Relaxed point defects in In3AlO6 (Pna21)

Each is one defect in a periodic cell, named by the atoms that it adds and removes. Nearby atoms may have rearranged, and its site needn't be the most stable one. Unless it was free, the lattice is the bulk crystal's, which may come from another functional.

O in place of one Al atom (Al7In24O49, charge +1, atomic moments summing to 1.7 μB), loosely relaxed in r2SCAN:
80
Lattice="5.4425 9.2464 0 5.4425 -9.2464 0 5.4425 0 -9.8965" pbc="T T T"
In 11.799 0.401 -9.871
In 11.914 6.099 -9.874
In 9.003 -5.187 -9.751
In 9.111 -1.318 -9.815
In 6.32 0.454 -9.789
In 9.102 4.246 -9.809
O 11.045 -1.608 -8.792
O 8.398 -3.024 -8.746
O 13.784 -3.027 -8.689
O 10.823 -4.658 -8.639
O 13.573 0.008 -8.586
O 11.062 7.594 -8.606
O 8.109 0.119 -8.536
O 10.669 1.738 -8.463
O 10.879 4.586 -8.497
O 10.655 -7.46 -8.444
O 13.387 2.794 -8.399
O 7.961 2.914 -8.429
Al 8.992 -7.813 -7.881
Al 8.994 1.554 -7.868
Al 11.699 3.087 -7.883
Al 6.264 3.154 -7.931
In 9.892 -3.251 -7.143
In 12.664 -1.407 -7.139
In 7.189 -1.313 -7.076
In 9.968 6.029 -7.075
O 9.045 -1.585 -6.255
O 11.726 -3.015 -6.248
O 8.992 -7.857 -6.11
O 11.672 0.029 -6.069
O 6.165 0.17 -6.13
O 9.007 1.472 -6.098
O 11.73 3.147 -6.127
O 6.246 3.218 -6.149
O 8.998 7.594 -6.141
O 8.898 -4.671 -6.034
O 6.277 -2.836 -5.967
O 8.959 4.608 -5.992
In 9.875 -6.134 -4.991
In 7.19 1.464 -4.955
In 12.595 1.478 -4.973
In 7.196 4.891 -5.002
In 10.012 -0.368 -4.911
In 4.527 -0.329 -4.928
In 9.933 3.175 -4.909
In 7.286 -4.246 -4.825
O 10.71 1.48 -3.769
O 5.312 1.586 -3.764
O 7.972 3.054 -3.775
O 8.132 -6.363 -3.709
O 5.697 -4.835 -3.682
O 5.84 -1.576 -3.731
O 2.759 -0.083 -3.598
O 8.273 -0.035 -3.63
O 5.496 4.668 -3.641
O 8.438 -2.883 -3.488
O 11.08 -1.73 -3.456
O 8.091 6.299 -3.167
Al 7.464 -1.492 -2.978
Al 10.102 -3.143 -2.937
O 4.001 -3.119 -2.782
Al 7.217 7.923 -2.808
In 6.438 -6.01 -2.165
In 3.696 1.418 -2.214
In 9.167 1.373 -2.193
In 6.414 3.239 -2.202
O 4.194 -3.118 -1.459
O 7.341 1.631 -1.265
O 4.596 -6.249 -1.242
O 7.339 -1.457 -1.204
O 4.702 -0.077 -1.151
O 1.875 1.619 -1.241
O 4.61 3.001 -1.227
O 4.656 6.042 -1.145
O 7.405 -4.573 -1.044
O 1.836 -1.337 -1.044
O 10.124 -0.04 -1.034
O 7.384 4.602 -0.989
In 6.483 -3.129 -0.025
In 9.186 -1.506 -0.017

O in place of one Al atom (Al7In24O49, charge -1), loosely relaxed in r2SCAN:
80
Lattice="5.4425 9.2464 0 5.4425 -9.2464 0 5.4425 0 -9.8965" pbc="T T T"
In 9.138 -1.384 -9.862
In 9.039 -5.096 -9.828
In 6.304 0.423 -9.803
In 11.799 0.391 -9.845
In 9.065 4.229 -9.832
In 11.907 6.099 -9.807
O 11.078 -1.582 -8.759
O 8.414 -3.049 -8.718
O 13.759 -2.999 -8.69
O 11.055 7.719 -8.701
O 10.825 -4.647 -8.594
O 13.581 0.034 -8.557
O 8.137 0.088 -8.551
O 10.799 4.532 -8.561
O 10.67 1.725 -8.485
O 10.665 -7.454 -8.446
O 7.953 2.904 -8.409
O 13.416 2.852 -8.411
Al 9 -7.772 -7.875
Al 8.997 1.533 -7.885
Al 11.706 3.093 -7.917
Al 6.256 3.159 -7.903
In 9.847 -3.295 -7.069
In 12.671 -1.451 -7.144
In 7.175 -1.275 -7.096
In 9.897 5.987 -7.12
O 6.407 -3.097 -6.53
O 11.714 -3.042 -6.206
O 8.998 -1.607 -6.181
O 11.695 3.031 -6.18
O 9.01 -7.837 -6.106
O 6.136 0.186 -6.149
O 8.993 1.457 -6.113
O 6.209 3.235 -6.118
O 9.018 7.561 -6.112
O 11.678 -0.039 -6.037
O 8.928 4.582 -5.991
O 8.83 -4.566 -5.807
In 12.616 1.448 -5.01
In 7.169 1.501 -4.982
In 9.819 -6.114 -4.934
In 10.011 -0.377 -4.875
In 9.974 3.168 -4.944
In 7.232 4.929 -4.901
In 7.159 -3.771 -4.764
In 4.632 -0.467 -4.817
O 6.079 -1.74 -3.962
O 5.752 -4.846 -3.754
O 10.725 1.489 -3.777
O 7.992 3.05 -3.753
O 5.341 1.59 -3.744
O 8.139 -6.509 -3.636
O 2.814 -0.153 -3.602
O 8.271 0.04 -3.62
O 5.507 4.673 -3.586
O 8.503 -2.781 -3.384
O 11.127 -1.736 -3.448
O 8.123 6.221 -3.11
Al 7.44 -1.41 -2.964
Al 10.144 -3.121 -2.89
Al 7.3 7.825 -2.818
O 4.085 -2.848 -2.686
In 6.471 -6.017 -2.222
In 3.672 1.372 -2.207
In 9.163 1.426 -2.203
In 6.394 3.213 -2.179
O 4.637 -6.238 -1.253
O 4.307 -3.159 -1.222
O 7.318 -1.412 -1.181
O 1.866 1.625 -1.201
O 7.347 1.634 -1.231
O 4.57 2.989 -1.247
O 1.852 -1.362 -1.053
O 4.708 -0.056 -1.123
O 10.097 -0.026 -1.075
O 4.659 6.054 -1.108
O 7.384 -4.565 -1.05
O 7.306 4.575 -0.933
In 6.387 -3.108 -0.1
In 9.169 -1.483 -0.028

O in place of one Al atom (Al7In24O49, charge -3), loosely relaxed in r2SCAN:
80
Lattice="5.4425 9.2464 0 5.4425 -9.2464 0 5.4425 0 -9.8965" pbc="T T T"
In 9.144 -5.005 -9.869
In 11.89 -3.142 -9.872
In 14.638 -1.464 -9.894
In 6.366 0.388 -9.852
In 11.791 0.378 -9.85
In 11.935 6.116 -9.85
In 9.111 4.2 -9.83
O 13.791 -3.023 -8.691
O 11.127 -1.468 -8.716
O 11.054 7.711 -8.719
O 8.277 -2.88 -8.586
O 8.154 0.078 -8.578
O 13.614 0.069 -8.563
O 10.838 4.547 -8.568
O 10.68 1.745 -8.496
O 13.448 2.893 -8.453
O 10.721 -7.519 -8.427
O 10.84 -4.71 -8.438
O 7.976 2.883 -8.4
Al 9.022 -7.732 -7.9
Al 9.012 1.499 -7.891
Al 6.281 3.097 -7.872
Al 11.742 3.102 -7.94
In 9.8 -3.273 -7.068
In 12.631 -1.376 -7.142
In 7.191 -1.295 -7.139
In 9.895 5.967 -7.136
O 6.333 -3.043 -6.426
O 11.675 -3.001 -6.248
O 11.673 3.042 -6.205
O 8.985 7.567 -6.198
O 8.979 -7.718 -6.149
O 8.965 -1.611 -6.102
O 8.951 1.415 -6.119
O 6.231 3.16 -6.09
O 8.917 4.521 -6.076
O 6.063 0.03 -6.021
O 11.652 0.032 -6.049
O 8.804 -4.544 -5.789
In 12.626 1.503 -5.003
In 9.949 3.153 -4.956
In 7.186 4.881 -5.03
In 9.806 -6.11 -4.934
In 7.125 1.396 -4.945
In 10.026 -0.371 -4.849
In 7.155 -3.75 -4.701
In 4.576 -0.773 -4.67
O 5.712 -4.846 -3.751
O 6.141 -1.822 -3.821
O 10.711 1.502 -3.785
O 8.008 2.975 -3.775
O 2.715 0.001 -3.672
O 5.345 1.638 -3.708
O 8.132 -6.418 -3.619
O 8.279 0.01 -3.578
O 5.484 4.668 -3.61
O 11.098 -1.647 -3.431
O 7.787 6.047 -3.379
O 8.542 -2.805 -3.334
O 3.585 -2.354 -3.227
Al 10.204 -3.096 -2.896
Al 7.503 -1.438 -2.876
Al 7.394 7.768 -2.926
In 6.469 -5.968 -2.198
In 3.677 1.404 -2.233
In 9.165 1.425 -2.2
In 6.432 3.229 -2.214
O 4.674 -6.301 -1.212
O 4.701 -0.049 -1.163
O 7.335 1.615 -1.248
O 1.897 1.668 -1.192
O 4.628 2.975 -1.235
O 1.875 -1.394 -1.128
O 7.369 -1.405 -1.113
O 10.118 -0.019 -1.072
O 4.695 6.063 -1.113
O 7.445 -4.576 -1.017
O 7.345 4.561 -0.922
O 4.599 -3.293 -0.81
In 3.762 -1.525 -0.116

O in place of one Al atom (Al7In24O49, charge -2, atomic moments summing to 0.9 μB), loosely relaxed in r2SCAN:
80
Lattice="5.4425 9.2464 0 5.4425 -9.2464 0 5.4425 0 -9.8965" pbc="T T T"
In 9.139 -4.981 -9.883
In 6.349 0.394 -9.804
In 11.802 0.377 -9.83
In 9.109 4.198 -9.814
In 11.919 6.102 -9.835
O 13.786 -3.002 -8.662
O 11.128 -1.497 -8.691
O 11.058 7.714 -8.721
O 8.292 -2.917 -8.596
O 8.179 0.072 -8.585
O 13.613 0.064 -8.557
O 10.842 4.548 -8.565
O 10.843 -4.688 -8.464
O 10.69 1.748 -8.49
O 10.703 -7.494 -8.44
O 7.973 2.878 -8.393
O 13.451 2.901 -8.447
Al 9.015 -7.733 -7.901
Al 9.023 1.503 -7.892
Al 6.274 3.112 -7.881
Al 11.747 3.104 -7.929
In 7.218 -1.318 -7.162
In 9.828 -3.288 -7.058
In 12.657 -1.404 -7.126
In 9.889 5.989 -7.109
O 6.339 -3.042 -6.445
O 11.694 -3.012 -6.205
O 11.694 3.028 -6.195
O 9 -7.787 -6.132
O 8.968 -1.638 -6.1
O 6.161 0.125 -6.148
O 8.993 1.43 -6.116
O 6.21 3.175 -6.097
O 9.01 7.59 -6.135
O 11.669 -0.01 -6.012
O 8.923 4.546 -6.028
O 8.808 -4.556 -5.785
In 7.169 1.442 -4.964
In 12.619 1.479 -4.999
In 7.166 4.847 -5.002
In 9.794 -6.118 -4.928
In 9.988 -0.352 -4.873
In 9.978 3.169 -4.942
In 4.641 -0.502 -4.809
In 7.146 -3.738 -4.729
O 6.048 -1.727 -3.866
O 10.705 1.488 -3.778
O 5.326 1.557 -3.768
O 7.979 3.04 -3.778
O 5.771 -4.872 -3.743
O 8.148 -6.505 -3.61
O 2.77 -0.121 -3.64
O 8.253 0.032 -3.585
O 5.463 4.666 -3.59
O 7.872 6.279 -3.471
O 11.008 -1.677 -3.422
O 8.455 -2.799 -3.323
O 3.77 -2.786 -3.187
Al 10.112 -3.125 -2.883
Al 7.422 -1.404 -2.897
Al 7.215 7.874 -2.883
In 6.484 -5.993 -2.18
In 3.685 1.362 -2.21
In 9.17 1.408 -2.177
In 6.423 3.233 -2.185
O 4.661 -6.284 -1.229
O 1.88 1.615 -1.205
O 7.335 1.626 -1.242
O 4.611 2.972 -1.246
O 1.878 -1.409 -1.125
O 7.352 -1.392 -1.124
O 4.717 -0.054 -1.132
O 10.135 -0.037 -1.073
O 4.664 6.047 -1.102
O 7.439 -4.592 -0.995
O 7.375 4.634 -1.006
O 4.58 -3.255 -0.867
In 3.76 -1.503 -0.068
In 6.438 -3.128 -0.003
In 9.184 -1.469 -0.003

O in place of one In atom (Al8In23O49, charge +1), loosely relaxed in r2SCAN:
80
Lattice="5.4425 9.2464 0 5.4425 -9.2464 0 5.4425 0 -9.8965" pbc="T T T"
In 6.348 0.436 -9.87
In 9.116 -5.03 -9.768
In 11.723 0.331 -9.674
In 9.066 4.306 -9.734
O 8.327 -3.169 -8.841
O 11.087 7.718 -8.771
O 13.81 -3.01 -8.718
O 11.042 -1.618 -8.694
O 10.907 -4.667 -8.551
O 8.147 0.037 -8.599
O 13.547 0.072 -8.582
O 10.854 4.576 -8.581
O 13.416 2.855 -8.473
O 10.712 -7.476 -8.426
O 10.688 1.772 -8.412
O 8.008 2.889 -8.398
Al 9.018 -7.751 -7.892
Al 8.999 1.473 -7.879
Al 6.308 3.129 -7.852
Al 11.745 3.14 -7.888
In 9.962 -3.278 -7.074
In 12.641 -1.421 -7.078
In 7.187 -1.338 -7.143
In 9.902 6.001 -7.083
O 6.326 -3.006 -6.281
O 9.07 7.688 -6.268
O 11.795 -3.057 -6.17
O 9.021 -1.645 -6.24
O 8.98 -7.795 -6.123
O 8.88 -4.707 -6.072
O 8.991 1.381 -6.105
O 6.276 3.175 -6.074
O 11.732 3.203 -6.116
O 6.236 0.047 -6.005
O 11.628 0.025 -6.032
O 8.899 4.623 -5.964
In 12.611 1.474 -4.991
In 9.899 3.126 -5.021
In 9.892 -6.073 -4.915
In 7.264 -4.195 -4.895
In 4.54 -0.365 -4.898
In 9.955 -0.391 -4.885
In 7.137 1.498 -4.917
In 7.217 4.911 -4.741
O 5.172 1.462 -3.811
O 8.142 2.948 -3.772
O 8.026 -6.258 -3.703
O 10.77 1.61 -3.739
O 5.353 4.72 -3.716
O 5.513 -4.566 -3.628
O 2.711 -0.085 -3.633
O 8.171 -0.017 -3.558
O 8.31 -2.842 -3.466
O 5.607 -1.746 -3.471
O 11.026 -1.722 -3.46
O 8.333 6.336 -3.44
Al 4.602 -3.146 -2.967
Al 10.016 -3.138 -2.975
Al 7.292 7.727 -2.983
Al 7.29 -1.469 -2.932
In 3.724 1.34 -2.278
In 9.072 1.544 -2.301
In 6.427 -6.019 -2.208
O 6.366 3.073 -1.635
O 4.589 -6.202 -1.251
O 4.613 -3.223 -1.171
O 1.867 -1.468 -1.187
O 2.019 1.708 -1.182
O 7.065 1.901 -1.206
O 5.034 2.993 -1.18
O 4.599 6.054 -1.162
O 7.466 -4.613 -1.065
O 7.3 -1.355 -1.137
O 4.674 0.02 -1.016
O 10.015 0.152 -1.043
O 7.211 4.36 -1.037
In 3.703 -1.506 -0.055
In 6.458 -3.148 -0.036
In 9.174 -1.422 -0.047
In 6.414 6.098 -0.044

O in place of one In atom (Al8In23O49, charge -1), loosely relaxed in r2SCAN:
80
Lattice="5.4425 9.2464 0 5.4425 -9.2464 0 5.4425 0 -9.8965" pbc="T T T"
In 9.205 -1.484 -9.88
In 9.106 -4.964 -9.798
In 12.025 -3.118 -9.843
In 9.087 4.321 -9.804
In 6.217 0.236 -9.74
In 11.814 0.499 -9.745
O 8.419 -3.046 -8.676
O 11.126 -1.575 -8.722
O 5.776 -1.566 -8.626
O 8.189 0.054 -8.568
O 8.314 6.05 -8.61
O 10.88 -4.689 -8.547
O 10.914 4.605 -8.539
O 10.682 -7.529 -8.416
O 13.418 0.202 -8.431
O 10.701 1.812 -8.378
O 7.966 2.864 -8.444
O 13.444 2.949 -8.395
Al 8.976 -7.719 -7.867
Al 9.004 1.515 -7.905
Al 6.29 3.104 -7.911
Al 11.754 3.176 -7.864
In 12.723 -1.37 -7.187
In 9.944 6.099 -7.202
In 9.969 -3.261 -7.104
In 7.266 -1.392 -7.097
O 6.303 -2.987 -6.154
O 11.767 -2.939 -6.17
O 9.076 -1.627 -6.177
O 9.014 -7.783 -6.078
O 8.995 1.455 -6.116
O 6.273 3.198 -6.124
O 11.746 3.199 -6.077
O 9.043 7.637 -6.142
O 8.931 -4.644 -5.973
O 6.243 0.017 -5.975
O 11.696 0.004 -5.965
O 8.989 4.65 -5.999
In 7.149 1.527 -4.987
In 12.62 1.479 -4.95
In 9.893 3.158 -4.99
In 9.884 -6.106 -4.947
In 7.238 -4.256 -4.854
In 10.013 -0.374 -4.869
In 7.301 5.043 -4.9
In 4.553 -0.36 -4.85
O 7.957 -6.233 -3.699
O 8.205 -0.018 -3.667
O 5.228 1.576 -3.739
O 10.668 1.597 -3.74
O 7.98 3.048 -3.739
O 5.491 4.673 -3.684
O 5.467 -4.59 -3.576
O 2.761 -0.062 -3.582
O 8.375 -2.88 -3.482
O 5.675 -1.744 -3.438
O 11.077 -1.735 -3.409
O 8.386 6.375 -3.432
Al 7.381 -1.474 -3.056
Al 4.641 -3.126 -2.907
Al 10.063 -3.145 -2.926
Al 7.34 7.741 -2.917
In 8.984 1.525 -2.271
In 6.384 -6.045 -2.12
In 3.626 1.316 -2.1
In 6.28 3.372 -2.1
O 1.692 1.447 -1.256
O 7.195 1.702 -1.291
O 4.575 -6.316 -1.171
O 7.522 -1.263 -1.226
O 4.493 2.911 -1.168
O 4.782 5.688 -1.243
O 7.392 -4.586 -1.09
O 4.713 -3.169 -1.127
O 1.89 -1.424 -1.134
O 9.065 -1.332 -1.128
O 4.758 -0.065 -1.05
O 7.457 4.697 -1.052
O 9.665 -0.032 -0.947
In 6.407 6.133 -0.015

O in place of one In atom (Al8In23O49, charge -3), loosely relaxed in r2SCAN:
80
Lattice="5.4425 9.2464 0 5.4425 -9.2464 0 5.4425 0 -9.8965" pbc="T T T"
In 11.851 0.298 -9.857
In 9.069 -4.946 -9.808
In 9.172 -1.502 -9.846
In 6.258 0.254 -9.75
In 9.035 4.28 -9.781
O 8.369 -3.078 -8.657
O 11.055 -1.616 -8.66
O 10.841 -4.725 -8.555
O 5.739 -1.556 -8.603
O 8.292 6.031 -8.606
O 8.171 0.037 -8.501
O 10.863 4.579 -8.511
O 10.644 -7.564 -8.407
O 13.403 0.177 -8.428
O 10.708 1.747 -8.379
O 7.958 2.852 -8.395
O 13.425 2.948 -8.384
Al 8.936 -7.73 -7.858
Al 9.015 1.499 -7.872
Al 6.259 3.085 -7.909
Al 11.721 3.136 -7.881
In 9.877 6.12 -7.196
In 9.945 -3.296 -7.137
In 7.226 -1.39 -7.058
In 12.651 -1.351 -7.146
O 6.252 -3.004 -6.17
O 11.756 -3 -6.242
O 9.049 -1.67 -6.155
O 9.014 7.705 -6.172
O 8.906 -7.793 -6.07
O 8.977 1.528 -6.096
O 6.207 3.13 -6.133
O 11.695 3.216 -6.096
O 8.92 -4.623 -5.922
O 6.21 0.017 -5.943
O 8.852 4.801 -5.893
O 11.611 -0.076 -5.803
In 9.844 -6.173 -4.971
In 7.166 1.516 -4.977
In 9.796 3.276 -5.023
In 12.493 1.507 -4.905
In 7.206 -4.231 -4.839
In 4.511 -0.366 -4.798
In 7.179 5.209 -4.709
In 10.043 -0.716 -4.645
O 7.955 -6.217 -3.7
O 5.21 1.511 -3.719
O 10.677 1.988 -3.703
O 7.915 3.053 -3.704
O 5.456 -4.469 -3.559
O 11.207 -2.318 -3.62
O 8.233 -0.065 -3.614
O 2.714 -0.03 -3.563
O 5.383 4.439 -3.604
O 5.648 -1.702 -3.456
O 8.349 -2.872 -3.438
O 8.362 6.492 -3.361
Al 9.98 -3.372 -2.882
Al 4.608 -3.043 -2.877
Al 7.335 -1.476 -2.883
Al 7.159 7.837 -2.84
O 11.168 -0.124 -2.652
In 9.106 1.421 -2.237
In 6.316 -6.022 -2.144
In 3.575 1.365 -2.097
In 6.345 3.218 -2.092
O 10.279 -0.248 -1.453
O 7.315 1.607 -1.255
O 7.252 -1.353 -1.159
O 4.642 5.765 -1.167
O 4.537 -6.328 -1.123
O 7.362 -4.615 -1.09
O 4.657 -3.18 -1.099
O 1.886 -1.465 -1.055
O 1.78 1.632 -1.08
O 4.537 2.914 -1.143
O 4.632 -0.026 -1.006
O 7.367 4.667 -1.025
In 6.629 -3.031 -0.035
In 6.324 6.129 -0.002

O in place of one In atom (Al8In23O49, charge -2, atomic moments summing to 0.9 μB), loosely relaxed in r2SCAN:
80
Lattice="5.4425 9.2464 0 5.4425 -9.2464 0 5.4425 0 -9.8965" pbc="T T T"
In 9.19 -1.525 -9.862
In 9.08 -4.947 -9.792
In 11.857 0.298 -9.84
In 9.046 4.317 -9.789
In 6.331 0.282 -9.634
O 8.376 -3.069 -8.653
O 11.064 -1.619 -8.658
O 5.761 -1.554 -8.585
O 8.295 6.043 -8.597
O 10.856 -4.707 -8.549
O 8.197 0.025 -8.493
O 10.873 4.578 -8.533
O 10.671 -7.535 -8.386
O 13.438 0.173 -8.438
O 10.718 1.749 -8.384
O 7.966 2.835 -8.395
O 13.442 2.948 -8.379
Al 8.956 -7.727 -7.86
Al 9.033 1.493 -7.874
Al 6.279 3.116 -7.893
Al 11.735 3.138 -7.891
In 12.693 -1.376 -7.172
In 9.899 6.094 -7.19
In 9.965 -3.276 -7.132
In 7.236 -1.432 -7.049
O 6.261 -3.032 -6.153
O 11.776 -2.997 -6.223
O 8.963 -7.797 -6.069
O 9.049 -1.674 -6.143
O 8.993 1.44 -6.079
O 6.241 3.174 -6.105
O 11.718 3.193 -6.1
O 9.016 7.651 -6.132
O 6.214 0.003 -5.957
O 8.908 4.693 -5.956
O 8.933 -4.627 -5.935
O 11.651 -0.047 -5.884
In 9.854 -6.146 -4.95
In 7.132 1.51 -4.981
In 9.855 3.212 -5.009
In 12.559 1.492 -4.943
In 7.227 -4.244 -4.829
In 9.972 -0.458 -4.799
In 4.518 -0.374 -4.809
In 7.233 5.1 -4.81
O 7.941 -6.23 -3.699
O 5.202 1.534 -3.72
O 10.658 1.776 -3.733
O 7.928 3.033 -3.709
O 5.449 -4.558 -3.566
O 11.149 -2.057 -3.597
O 2.69 -0.055 -3.556
O 8.187 -0.04 -3.604
O 5.422 4.556 -3.632
O 5.621 -1.744 -3.466
O 8.325 -2.874 -3.443
O 8.356 6.392 -3.395
Al 9.998 -3.253 -2.92
Al 4.608 -3.109 -2.896
Al 7.307 -1.482 -2.894
Al 7.262 7.748 -2.867
O 10.855 -0.226 -2.372
In 8.964 1.528 -2.271
In 6.328 -6.054 -2.129
In 3.586 1.348 -2.093
In 6.29 3.3 -2.08
O 4.523 -6.323 -1.154
O 7.239 -1.344 -1.17
O 10.165 -0.093 -1.227
O 1.732 1.534 -1.162
O 7.224 1.67 -1.236
O 4.48 2.955 -1.181
O 4.664 5.826 -1.2
O 7.346 -4.636 -1.06
O 4.657 -3.201 -1.118
O 1.895 -1.462 -1.082
O 4.639 -0.025 -0.991
O 7.383 4.682 -1.017
In 6.626 -3.026 -0.047
In 6.339 6.145 -0.002

Al in place of one O atom (Al9In24O47, charge +3), loosely relaxed in r2SCAN:
80
Lattice="5.4425 9.2464 0 5.4425 -9.2464 0 5.4425 0 -9.8965" pbc="T T T"
In 11.918 6.143 -9.878
In 11.662 0.338 -9.796
In 9.094 -4.981 -9.746
In 9.094 4.26 -9.746
In 6.322 0.476 -9.462
O 11.077 -1.585 -8.659
O 8.413 -3.069 -8.573
O 13.797 -2.931 -8.604
O 13.649 0.091 -8.622
O 10.996 7.741 -8.639
O 10.933 -4.598 -8.469
O 8.158 0.061 -8.463
O 10.855 4.618 -8.529
O 10.669 -7.385 -8.361
O 7.965 2.83 -8.416
O 13.419 2.918 -8.374
O 10.73 1.738 -8.349
Al 8.981 -7.7 -7.871
Al 11.727 3.166 -7.88
Al 9.034 1.498 -7.841
Al 6.321 3.192 -7.825
In 12.704 -1.404 -7.339
In 7.293 -1.493 -7.157
In 10.04 -3.22 -7.049
In 9.866 6.032 -7.029
O 9.022 -7.842 -6.094
O 6.22 -2.939 -6.11
O 9.028 -1.721 -6.092
O 6.296 0.027 -6.105
O 11.72 3.158 -6.069
O 8.924 4.475 -6.083
O 9.086 1.423 -6.032
O 6.276 3.183 -6.033
O 8.962 -4.633 -5.929
O 8.789 7.638 -5.865
O 11.875 -2.848 -5.842
O 11.861 -0.308 -5.719
In 12.633 1.499 -5.063
In 9.86 -6.113 -4.888
In 4.693 -0.383 -4.898
In 9.872 -0.341 -4.931
In 7.172 1.444 -4.943
In 9.931 3.141 -4.905
In 7.281 -4.155 -4.835
In 7.286 4.759 -4.828
Al 7.319 7.582 -4.542
O 5.2 1.48 -3.771
O 8.045 2.932 -3.682
O 7.959 -6.322 -3.649
O 5.478 -4.628 -3.596
O 8.152 -0.037 -3.561
O 10.786 1.292 -3.616
O 8.315 6.284 -3.648
O 5.616 -1.778 -3.463
O 2.406 -0.137 -3.531
O 5.473 4.656 -3.541
O 8.379 -2.858 -3.414
O 11.125 -1.605 -3.405
Al 4.522 -3.153 -2.989
Al 10.093 -3.093 -2.914
Al 7.306 -1.501 -2.913
Al 11.677 -0.017 -2.513
In 3.652 1.33 -2.197
In 6.422 -5.991 -2.092
In 8.991 1.426 -2.099
In 6.325 3.277 -2.042
O 1.647 1.244 -1.421
O 4.602 -6.304 -1.166
O 4.563 -3.24 -1.198
O 10.343 -0.073 -1.225
O 7.191 1.61 -1.18
O 4.467 2.945 -1.206
O 7.353 -1.411 -1.128
O 4.577 -0.105 -1.062
O 4.632 6.074 -1.126
O 7.411 4.641 -1
O 7.387 -4.625 -0.936
In 3.324 -1.545 -0.337
In 6.366 -3.092 -0.066
In 9.207 -1.459 -0.066

Al in place of one O atom (Al9In24O47, charge +5), loosely relaxed in r2SCAN:
80
Lattice="5.4425 9.2464 0 5.4425 -9.2464 0 5.4425 0 -9.8965" pbc="T T T"
In 9.135 -5.007 -9.803
In 9.252 -1.522 -9.789
In 11.755 0.408 -9.841
In 9.101 4.177 -9.743
In 11.854 5.95 -9.725
In 6.328 0.615 -9.496
O 5.769 -1.443 -8.872
O 8.319 -3.001 -8.672
O 11.113 -1.596 -8.675
O 13.849 -2.892 -8.59
O 8.201 0.037 -8.564
O 13.683 0.104 -8.628
O 10.929 -4.567 -8.461
O 10.807 4.548 -8.471
O 10.659 -7.337 -8.353
O 7.94 2.779 -8.428
O 13.42 2.95 -8.385
O 10.756 1.694 -8.339
Al 8.982 -7.672 -7.866
Al 9.049 1.473 -7.849
Al 11.733 3.121 -7.841
Al 6.321 3.215 -7.796
In 12.735 -1.364 -7.334
In 7.242 -1.448 -7.171
In 10.087 -3.287 -6.956
In 9.785 5.963 -6.936
O 6.207 -2.957 -6.199
O 9.048 -1.697 -6.234
O 9.025 -7.835 -6.095
O 6.27 0.062 -6.148
O 8.869 4.387 -6.077
O 9.074 1.392 -6.048
O 6.255 3.206 -6.015
O 11.718 3.153 -6.044
O 8.922 -4.644 -5.923
O 8.806 7.634 -5.861
O 11.907 -2.851 -5.844
O 11.861 -0.317 -5.717
In 12.643 1.492 -5.069
In 9.861 -0.374 -4.966
In 7.167 1.455 -4.957
In 9.848 -6.114 -4.871
In 4.698 -0.372 -4.894
In 9.933 3.115 -4.888
In 7.25 -4.119 -4.841
In 7.286 4.758 -4.784
Al 7.328 7.581 -4.533
O 5.217 1.471 -3.771
O 8.052 2.925 -3.671
O 7.982 -6.355 -3.632
O 5.479 -4.603 -3.592
O 8.165 -0.035 -3.593
O 10.794 1.313 -3.643
O 8.326 6.289 -3.633
O 5.636 -1.775 -3.474
O 2.414 -0.141 -3.538
O 5.467 4.659 -3.538
O 8.397 -2.843 -3.429
O 11.129 -1.596 -3.409
Al 4.528 -3.123 -2.952
Al 10.106 -3.087 -2.9
Al 7.324 -1.489 -2.917
Al 11.66 0.025 -2.577
In 3.678 1.31 -2.213
In 6.457 -5.988 -2.136
In 9.019 1.431 -2.142
In 6.353 3.312 -2.057
O 1.689 1.194 -1.444
O 10.368 -0.048 -1.253
O 4.668 -6.326 -1.178
O 7.267 1.692 -1.174
O 4.532 2.891 -1.18
O 4.61 -3.201 -1.144
O 7.391 -1.391 -1.124
O 4.618 -0.114 -1.063
O 4.673 6.065 -1.106
O 7.437 -4.657 -0.95
O 7.456 4.723 -1.044
In 6.483 -3.116 -0.063
In 9.271 -1.44 -0.083
